Relaxed crystal structures

LiInGe2 (P63/mmc), relaxed in r2SCAN:
{"group": "P6_3/mmc", "cell": {"a": 4.379, "c": 20.937}, "sites": [["Ge", "4f", "1/3", "2/3", 0.0206], ["In", "4f", "1/3", "2/3", 0.1557], ["Ge", "4f", "2/3", "1/3", 0.1908], ["Li", "4e", 0, 0, 0.0865]]}

LiInGe2 (P63/mmc), relaxed in r2SCAN:
{"group": "P6_3/mmc", "cell": {"a": 4.388, "c": 21.301}, "sites": [["Ge", "4f", "1/3", "2/3", 0.0206], ["In", "4f", "1/3", "2/3", 0.1538], ["Ge", "4e", 0, 0, 0.1931], ["Li", "4e", 0, 0, 0.0724]]}

NiIr6Ge14 (Im-3m), relaxed in r2SCAN:
{"group": "Im-3m", "cell": {"a": 8.747}, "sites": [["Ni", "2a", 0, 0, 0], ["Ir", "12e", 0.3415, 0, 0], ["Ge", "12d", 0.25, 0, 0.5], ["Ge", "16f", 0.1677, 0.1677, 0.1677]]}

Co3Ge7 (Im-3m), relaxed in r2SCAN:
{"group": "Im-3m", "cell": {"a": 8.319}, "sites": [["Co", "12e", 0.3444, 0, 0], ["Ge", "12d", 0.25, 0, 0.5], ["Ge", "16f", 0.1647, 0.1647, 0.1647]]}

GaGe2Bi (R3m), relaxed in r2SCAN:
{"group": "R3m", "cell": {"a": 4.247, "c": 21.056}, "sites": [["Ge", "3a", 0, 0, 0], ["Ga", "3a", 0, 0, 0.1168], ["Bi", "3a", 0, 0, 0.5005], ["Ge", "3a", 0, 0, 0.6312]]}

GaGe2Sb (R3m), relaxed in r2SCAN:
{"group": "R3m", "cell": {"a": 4.178, "c": 20.563}, "sites": [["Ge", "3a", 0, 0, 0], ["Ga", "3a", 0, 0, 0.1196], ["Sb", "3a", 0, 0, 0.5003], ["Ge", "3a", 0, 0, 0.6293]]}
